Relaxed structures: amorphous Si61B26Mg13 oxide

A learned potential made each cell by melting and quenching, and DFT then relaxed it at 0 K.

A cell of the glass, with its volume free (B10Mg5O64Si22), relaxed in r2SCAN+rVV10:
101
Lattice="11.3043 0 0 0 11.3043 0 0 0 11.3043" pbc="T T T"
Si 3.133 9.75 0.028
O 10.678 0.487 0.284
Si 5.379 2.471 0.581
O 1.778 10.416 0.59
O 10.407 5.073 0.692
O 9.012 2.867 0.906
B 6.778 7.853 0.874
O 4.292 9.636 1.133
O 1.28 7.626 1.173
O 4.256 1.552 1.303
Si 2.639 1.948 1.386
O 6.216 3.53 1.471
O 5.568 7.677 1.498
O 7.688 8.696 1.464
O 2.724 3.576 1.6
B 4.639 8.586 1.941
B 10.717 4.94 2.034
B 9.671 2.746 2.121
O 1.849 1.205 2.522
O 2.668 5.924 2.573
Si 1.359 6.844 2.582
O 9.68 1.545 2.714
O 10.317 3.793 2.7
O 9.378 10.173 2.69
O 0.095 5.848 2.756
Si 3.149 4.433 2.909
Si 8.505 8.796 2.851
Si 6.181 3.986 3.039
O 4.041 8.433 3.139
O 4.711 4.625 3.231
O 9.259 7.483 3.298
Si 9.493 0.214 3.522
O 7.331 4.966 3.509
O 6.254 2.567 3.825
O 1.569 7.863 3.835
Mg 1.486 0.396 4.122
O 2.477 3.704 4.18
O 7.506 9.093 4.162
Si 2.937 8.646 4.302
Mg 8.219 6.331 4.356
O 8.179 0.447 4.47
O 10.774 0.047 4.6
O 2.513 10.13 4.726
O 5.132 0.444 5.067
Si 5.669 1.906 5.168
O 2.281 1.471 5.548
Si 2.896 2.956 5.556
O 3.808 8.055 5.589
B 8.128 1.062 5.682
O 3.275 5.769 5.749
Si 7.894 9.116 5.721
O 4.527 2.899 5.804
Mg 3.545 11.253 5.939
B 4.15 6.792 5.957
O 7.126 1.88 6.116
O 9.404 9.631 6.083
O 7.724 7.513 6.225
Si 10.281 11.008 6.16
O 9.212 0.903 6.544
O 5.361 6.462 6.543
O 6.811 10.018 6.525
O 2.278 3.894 6.766
B 2.562 5.229 6.786
O 0.284 10.998 7.071
Si 6.565 7.103 7.395
B 5.818 9.614 7.373
O 9.841 3.647 7.476
O 4.633 10.299 7.515
Mg 8.24 2.649 7.73
O 2.208 6.07 7.81
O 2.729 0.472 7.942
O 5.998 8.464 8.078
Si 1.093 0.543 8.232
O 0.474 2.008 8.306
O 7.215 6.213 8.546
Si 10.913 3.358 8.59
Si 4.092 11.287 8.733
O 6.736 3.216 8.807
O 5.254 1.046 8.853
O 0.611 4.495 9.074
O 8.05 1.07 9.161
Si 1.815 5.515 9.295
Si 6.598 1.773 9.459
O 0.886 11.079 9.607
O 3.151 4.896 9.907
O 10.034 3.115 10.025
Si 6.942 5.878 10.132
O 3.773 10.576 10.101
B 4.395 4.524 10.293
O 5.414 5.433 10.296
O 1.212 6.595 10.328
O 8.13 4.898 10.634
O 4.563 3.253 10.721
Mg 9.164 1.253 10.769
O 2.774 8.275 10.752
O 7.122 7.227 11.019
O 6.5 1.584 11.102
Si 0.883 0.295 11.181
Si 9.398 4.107 11.166
B 1.75 7.489 11.196
O 1.855 1.63 11.272

A cell of the glass, with its volume free (B10Mg5O66Si23), relaxed in r2SCAN+rVV10:
104
Lattice="11.2339 0 0 0 11.2339 0 0 0 11.2339" pbc="T T T"
Si 6.313 2.964 0.039
O 9.565 10.518 0.06
Si 4.015 0.986 0.244
Mg 0.561 5.928 0.536
Mg 0.331 2.872 0.639
O 6.096 4.425 0.628
Si 6.018 5.992 0.568
O 9.682 2.005 0.782
Si 3.384 7.497 0.838
O 7.324 2.221 1.098
O 4.54 6.41 1.078
O 6.503 9.17 1.067
O 10.986 7.803 1.177
Si 7.793 8.153 1.167
O 7.203 6.673 1.429
B 8.601 2.59 1.453
O 3.746 0.953 1.836
O 0.549 4.469 1.931
O 1.586 2.382 2.246
O 2.918 8.137 2.226
O 8.942 8.487 2.211
B 10.246 7.933 2.286
O 8.966 3.499 2.388
B 1.473 3.779 2.589
Si 2.63 1.29 2.949
O 1.771 11.184 3.261
O 2.369 4.2 3.498
O 7.013 4.708 3.499
O 10.683 7.557 3.535
Si 8.505 4.196 3.794
Si 3.13 8.051 3.819
O 6.13 6.883 3.907
B 6.216 5.535 4.232
O 3.302 1.795 4.329
O 9.404 5.441 4.307
O 3.104 6.523 4.278
O 4.567 8.63 4.301
O 1.9 8.834 4.492
Si 2.241 5.241 4.718
Si 10.572 6.482 4.728
Si 1.594 10.397 4.682
B 5.433 7.669 4.792
O 8.647 3.034 4.893
O 0.694 5.634 4.924
O 0.086 10.61 5.177
O 5.516 5.08 5.29
O 6.779 1.382 5.804
O 2.665 10.965 5.752
Si 3.113 1.297 5.879
O 9.283 0.733 5.987
Si 8.253 1.983 6.028
O 2.893 4.525 5.997
O 5.5 7.389 6.131
O 10.335 7.282 6.153
O 1.853 2.073 6.533
B 5.766 5.854 6.471
Si 10.505 11.08 6.494
O 4.404 1.437 6.811
O 7.157 5.656 6.802
O 5.694 10.333 6.779
Si 5.847 0.646 6.934
O 2.483 6.702 7.104
O 10.038 9.713 7.246
Si 10.816 8.295 7.329
Si 3.318 5.308 7.351
O 1.176 8.636 7.38
O 0.181 0.692 7.531
B 0.94 1.838 7.521
O 8.358 2.676 7.502
B 2.384 7.974 7.535
O 4.882 5.568 7.557
Mg 5.236 8.737 7.57
B 7.87 6.243 7.741
O 7.495 7.548 8.194
O 8.929 5.646 8.33
O 3.37 8.581 8.262
O 6.557 1 8.388
O 0.763 2.719 8.527
O 0.277 5.293 8.466
O 2.769 4.516 8.634
Si 7.753 1.995 8.839
O 10.5 7.705 8.85
Si 1.262 4.155 9.11
Si 10.253 6.045 9.166
O 8.99 1.251 9.594
Si 7.141 7.791 9.731
O 6.115 9.088 9.668
O 7.101 3.068 9.868
Mg 2.443 8.781 9.952
O 6.241 6.566 10.287
O 1.078 10.05 10.41
B 1.317 0.129 10.626
O 2.61 0.681 10.715
O 1.165 4.131 10.695
O 10.174 5.857 10.714
O 0.274 1.051 10.793
O 8.332 8.127 10.801
Mg 10.478 8.899 10.819
Si 9.836 0.76 10.879
O 4.822 2.336 11.119
O 2.163 7.118 11.106
Si 5.48 9.571 11.114
O 5.119 11.105 11.079
O 4.048 8.78 11.222

A cell of the glass, with its volume free (B10Mg4O65Si23), relaxed in r2SCAN+rVV10:
102
Lattice="11.3659 0 0 0 11.3659 0 0 0 11.3659" pbc="T T T"
Si 10.08 0.728 0.073
O 0.826 8.935 0.196
B 2.013 9.451 0.344
O 0.042 1.611 0.384
O 10.474 4.06 0.417
Si 0.477 3.177 0.529
O 8.081 3.934 0.548
O 2.582 5.664 0.515
B 9.253 4.633 0.627
B 4.23 8.56 0.769
Mg 1.368 7.209 0.894
O 9.125 5.936 1.011
O 6.866 1.64 1.129
O 2.911 8.636 1.205
O 9.545 11.359 1.398
B 9.956 6.757 1.731
O 5.25 8.381 1.651
O 1.209 3.638 1.895
O 11.279 6.461 1.947
Mg 3.003 4.502 2.152
O 9.354 7.858 2.276
O 6.248 10.739 2.298
Si 6.68 0.906 2.538
Si 5.781 9.306 2.879
Si 9.444 0.131 2.996
Mg 0.315 4.921 3.109
O 8.102 0.993 3.333
O 5.515 1.678 3.327
O 4.275 3.699 3.369
O 10.781 0.863 3.476
O 7.068 8.57 3.536
Si 8.694 8.559 3.556
B 5.391 3.002 3.686
O 9.262 10.051 3.656
O 4.557 9.574 3.911
O 2.142 5.264 3.993
O 1.841 1.915 4.181
O 9.745 5.235 4.188
O 11.032 3.35 4.263
Si 0.315 1.786 4.444
O 6.418 3.582 4.415
B 9.828 3.904 4.615
O 2.698 7.833 4.633
Mg 2.855 3.413 4.742
O 9.169 7.738 4.888
O 0.291 6.667 4.97
Si 1.916 6.488 5.072
Si 3.741 8.979 5.17
O 8.899 3.242 5.269
Si 10.075 6.477 5.255
Si 7.336 3.132 5.665
O 11.266 1.342 5.949
O 2.906 10.091 6.004
O 7.238 1.576 6.135
O 4.884 8.31 6.089
O 4.929 1.814 6.197
O 10.377 10.103 6.217
B 6.034 1.091 6.547
O 2.908 3.404 6.609
O 2.326 6.128 6.596
O 9.659 5.858 6.678
Si 10.955 0.116 6.903
O 7.031 4.095 6.916
O 11.187 8.088 7.186
B 10.339 9.159 7.216
Si 3.748 2.26 7.268
O 6.503 6.66 7.297
O 5.953 11.319 7.284
Si 2.501 10.752 7.442
Si 5.387 7.806 7.528
O 3.009 0.88 7.64
O 0.905 10.877 7.644
O 9.829 0.56 7.982
Si 6.963 5.282 7.997
B 9.565 5.938 8.054
Si 2.684 6.447 8.152
O 4.099 7.186 8.282
B 0.167 7.297 8.266
O 9.559 9.328 8.334
O 6.071 8.993 8.378
O 4.522 2.683 8.618
O 3.143 9.799 8.594
O 8.44 5.505 8.672
O 1.447 7.345 8.725
Si 6.231 10.576 8.687
O 10.629 6.407 8.784
Si 9.275 10.793 9.014
O 5.893 4.919 9.144
O 2.744 5.172 9.127
O 7.689 10.913 9.285
Si 5.273 3.535 9.726
O 5.106 11.02 9.785
Si 3.821 10.057 10.047
O 6.537 2.661 10.198
O 10.189 10.926 10.335
Si 2.727 4.612 10.635
O 1.51 3.532 10.686
O 8.935 1.72 10.844
O 4.45 8.726 10.79
O 4.189 3.892 10.905
O 2.656 10.527 11.083
Si 7.62 2.48 11.363

A cell of the glass, with its volume free (B8Mg5O61Si22), relaxed in r2SCAN+rVV10:
96
Lattice="10.9454 0 0 0 10.9454 0 0 0 10.9454" pbc="T T T"
O 7.111 2.583 0.284
O 4.47 6.575 0.415
O 9.776 6.764 0.351
O 1.652 9.179 0.425
O 3.554 1.794 0.574
Si 4.641 5.053 0.677
O 5.605 0.181 0.877
B 6.323 3.246 1.14
O 9.457 2.157 1.235
O 6.173 4.596 1.239
Si 4.623 1.208 1.654
O 3.587 4.495 1.795
Si 10.182 6.75 1.921
Mg 4.521 7.824 1.857
O 5.584 2.506 2.078
Si 1.519 8.988 2.063
O 0.258 7.94 2.232
O 10.94 5.336 2.332
O 6.208 7.536 2.585
O 2.933 8.513 2.584
O 7.898 0.605 2.716
O 1.002 10.39 2.714
Si 8.983 1.824 2.768
O 8.806 6.754 2.764
O 3.938 0.596 2.958
Si 3.495 4.642 3.398
Si 7.539 7.552 3.379
O 8.298 3.108 3.509
O 10.243 1.296 3.593
O 5.807 10.275 3.627
Mg 6.239 3.608 3.677
O 2.278 5.659 3.744
O 8.117 9.052 3.688
Si 0.721 5.265 3.773
Si 7.38 10.491 3.814
B 4.602 10.843 3.942
Si 0.419 0.172 4.044
O 3.024 3.217 4.013
O 4.897 5.077 4.024
O 0.543 3.813 4.578
O 1.524 1.204 4.672
O 10.92 6.374 4.683
Si 1.8 2.739 4.934
O 7.273 6.81 4.886
O 5.673 2.205 4.973
O 10.843 10.147 5.165
O 4.066 10.631 5.155
O 7.807 10.918 5.322
Mg 8.791 3.656 5.358
O 6.885 4.135 5.616
B 6.571 2.758 5.761
Mg 5.598 5.611 5.767
B 10.574 6.193 5.965
Mg 9.297 9.82 6.121
O 9.317 5.53 6.175
Si 8.158 6.761 6.263
O 7.596 2.113 6.458
O 2.118 2.89 6.534
B 7.392 0.661 6.566
O 8.937 8.045 6.682
Si 4.585 10.703 6.68
O 0.495 6.515 6.94
O 6.077 0.281 6.99
O 4.102 5.452 7.089
O 6.96 6.301 7.293
O 4.519 9.167 7.276
O 3.452 0.676 7.393
O 8.473 0.191 7.503
Si 2.316 1.762 7.701
B 3.121 5.42 7.841
O 0.821 1.168 8.026
Si 0.647 6.311 8.527
O 2.079 5.448 8.6
B 6.854 6.729 8.629
B 0.544 0.045 8.769
Si 4.698 8.644 8.8
O 5.751 7.426 8.936
O 2.818 2.545 9.034
O 1.572 10.13 8.973
Si 8.809 0.532 9.052
O 10.33 5.492 9.059
O 10.235 10.715 9.269
O 0.783 7.653 9.358
O 3.266 8.197 9.387
O 9.038 2.089 9.493
O 7.839 6.416 9.511
O 5.264 1.543 9.583
O 5.245 9.847 9.688
Si 1.832 8.795 9.844
O 7.563 0.044 9.973
Si 4.017 2.472 10.099
Si 5.97 0.213 10.235
Si 9.175 5.788 10.177
O 4.479 4.013 10.344
O 8.902 4.365 10.835
Si 8.695 2.79 10.911

A cell of the glass, with its volume free (B10Mg5O64Si22), relaxed in r2SCAN+rVV10:
101
Lattice="10.9862 0 0 0 10.9862 0 0 0 10.9862" pbc="T T T"
O 7.218 3.583 0.199
O 7.553 6.214 0.25
B 2.868 4.002 0.321
O 6.077 9.647 0.346
O 10.642 10.419 0.335
Si 9.203 9.772 0.639
B 5.157 8.772 0.739
O 9.26 8.173 0.772
Mg 3.57 6.679 1.152
O 3.188 3.103 1.293
Si 8.651 6.772 1.289
O 9.89 5.702 1.409
Mg 2.426 1.289 1.539
O 3.042 10.474 1.675
Si 7.219 3.278 1.778
O 10.6 3.47 1.866
B 9.649 4.448 1.885
O 5.234 8.11 1.939
O 8.683 10.389 2.023
O 7.477 1.716 2.127
O 2.317 7.817 2.252
O 8.413 4.167 2.439
O 5.837 3.729 2.477
O 7.968 6.979 2.738
Si 2.656 9.336 2.703
O 3.989 5.669 2.807
Si 8.416 0.686 2.957
Mg 2.539 3.809 2.962
O 1.435 2.117 3.085
Si 10.89 2.589 3.233
B 5.121 8.437 3.31
O 9.805 1.399 3.401
Si 5.113 4.74 3.494
O 1.421 5.199 3.68
O 3.952 8.963 3.746
O 1.538 9.96 3.749
Mg 2.627 6.74 4.012
Si 7.182 6.875 4.132
O 6.107 8.107 4.171
O 7.681 0.092 4.26
O 6.277 5.524 4.298
O 4.077 3.719 4.354
O 10.705 3.685 4.452
B 0.449 4.864 4.557
O 5.218 0.039 5.143
O 8.267 6.979 5.314
Si 1.476 9.647 5.322
O 1.361 7.997 5.357
Si 6.779 0.017 5.584
O 0.127 5.711 5.588
O 3.566 6.188 5.65
Si 3.476 3.352 5.834
O 3.412 1.772 5.861
O 1.9 3.746 6.079
O 0.15 10.132 6.102
O 2.785 10.234 6.081
Si 4 0.312 6.175
Si 0.463 7.048 6.386
O 7.055 9.661 6.427
O 7.108 1.339 6.493
O 0.268 1.645 6.526
B 8.69 7.439 6.525
B 3.837 5.597 6.78
O 10.014 7.636 6.814
O 4.299 4.238 6.926
Si 0.846 3.04 7.095
Si 10.703 0.268 7.177
O 9.103 0.399 7.302
B 8.216 1.465 7.274
O 7.81 7.751 7.53
O 4.651 0.415 7.62
O 10.619 4.002 7.594
B 7.096 8.904 7.562
O 1.403 6.991 7.708
O 8.415 2.599 7.983
O 3.575 6.105 8.058
B 2.704 7.192 8.081
O 1.675 2.602 8.422
O 3.193 8.397 8.486
Si 9.519 3.523 8.714
O 6.469 9.253 8.73
O 0.302 10.901 8.653
Si 4.72 0.995 9.141
Mg 4.447 4.389 9.176
O 6.163 5.115 9.242
O 4.231 2.456 9.422
O 8.811 4.746 9.448
O 6.261 0.728 9.653
O 10.398 2.63 9.778
Si 3.262 9.27 9.844
Si 1.03 2.59 9.911
O 3.876 10.739 9.85
Si 6.783 10.229 9.976
Si 7.359 4.929 10.218
Si 0.746 10.693 10.194
O 1.727 9.427 10.302
O 8.346 10.231 10.331
O 1.415 1.162 10.678
O 1.617 3.839 10.69
O 3.575 5.108 10.945
O 4.108 8.316 10.914

A cell of the glass, with its volume free (B10Mg5O66Si23), relaxed in r2SCAN+rVV10:
104
Lattice="11.6989 0 0 0 11.6989 0 0 0 11.6989" pbc="T T T"
B 7.078 0.343 -0.001
O 11.485 5.576 0.027
Si 0.036 1.727 0.087
Si 11.228 7.158 0.191
O 6.988 10.718 0.239
O 0.822 8.077 0.432
O 4.239 0.758 0.452
O 10.166 1.37 0.461
B 11.689 4.317 0.479
O 8.528 5.908 0.488
B 8.985 1.918 0.684
O 7.841 1.163 0.854
O 8.748 3.297 0.894
O 7.86 8.43 1.099
O 1.033 1.669 1.339
O 3.167 7.587 1.325
O 5.309 8.927 1.251
Si 6.772 9.576 1.349
Si 8.692 7.127 1.55
O 10.256 7.485 1.451
B 4.368 1.451 1.629
O 0.137 4.055 1.816
O 5.262 2.422 1.871
O 2.718 3.736 1.982
Mg 7.035 2.987 2.105
Si 4.005 8.663 2.174
Si 1.356 3.015 2.257
O 3.186 10.033 2.416
O 3.549 1.037 2.648
Mg 4.422 4.052 2.693
O 6.294 4.795 2.675
O 6.856 10.267 2.812
O 8.189 6.666 3.005
Si 3.287 11.34 3.377
O 4.405 8.05 3.62
O 8.042 2.417 3.724
Si 7.12 5.674 3.74
O 1.097 2.429 3.752
O 10.822 0.534 3.954
O 1.839 11.54 4.074
Si 0.632 0.95 4.244
O 4.694 11.084 4.238
Si 6.245 10.578 4.277
Mg 8.962 0.766 4.474
O 4.153 4.253 4.602
O 7.964 4.646 4.668
B 7.977 3.29 4.763
O 6.235 6.584 4.753
Si 5.254 7.832 4.975
O 7.382 11.404 5.058
O 6.185 9.189 5.218
B 3.33 3.924 5.494
O 0.657 1.184 5.908
O 7.991 2.785 6.066
O 4.283 7.656 6.262
O 2.537 3.6 6.407
O 9.743 1.336 6.451
O 3.457 0.751 6.64
O 10.926 10.679 6.69
Si 11.158 0.563 6.8
B 9.075 2.504 6.815
Mg 7.144 10.369 6.803
B 4.508 0.165 6.967
Mg 2.028 1.923 7.215
O 5.56 11.265 7.297
O 9.522 3.295 7.814
Si 4.488 7.701 7.879
O 10.609 8.321 7.902
Si 10.172 9.895 7.948
O 8.629 10.151 7.852
O 6.127 7.668 8.028
O 7.686 5.34 8.082
O 0.044 0.929 8.259
O 10.253 5.765 8.514
O 3.831 9.05 8.488
Si 9.087 4.647 8.589
O 3.951 6.372 8.625
Si 7.151 6.706 8.835
Si 10.044 7.304 9.014
O 2.256 1.945 9.083
O 1.775 10.67 9.07
O 8.449 7.566 9.186
O 10.859 10.49 9.319
Si 0.423 11.504 9.404
O 2.808 4.183 9.547
B 3.104 2.817 9.565
Si 3.191 10.075 9.595
O 4.204 11.308 9.854
Si 3.393 5.599 9.954
O 4.361 2.397 10.052
O 8.905 4.199 10.14
O 6.473 6.237 10.216
O 10.644 7.608 10.461
Si 4.748 0.935 10.624
O 6.396 0.925 10.682
O 2.354 6.611 10.657
O 0.474 0.546 10.811
B 5.856 5.254 10.938
O 2.933 9.203 10.941
O 4.527 5.291 11.094
O 0.005 3.276 11.252
O 6.623 4.272 11.528
Si 8.24 4.479 11.558
Si 2.34 7.879 11.659
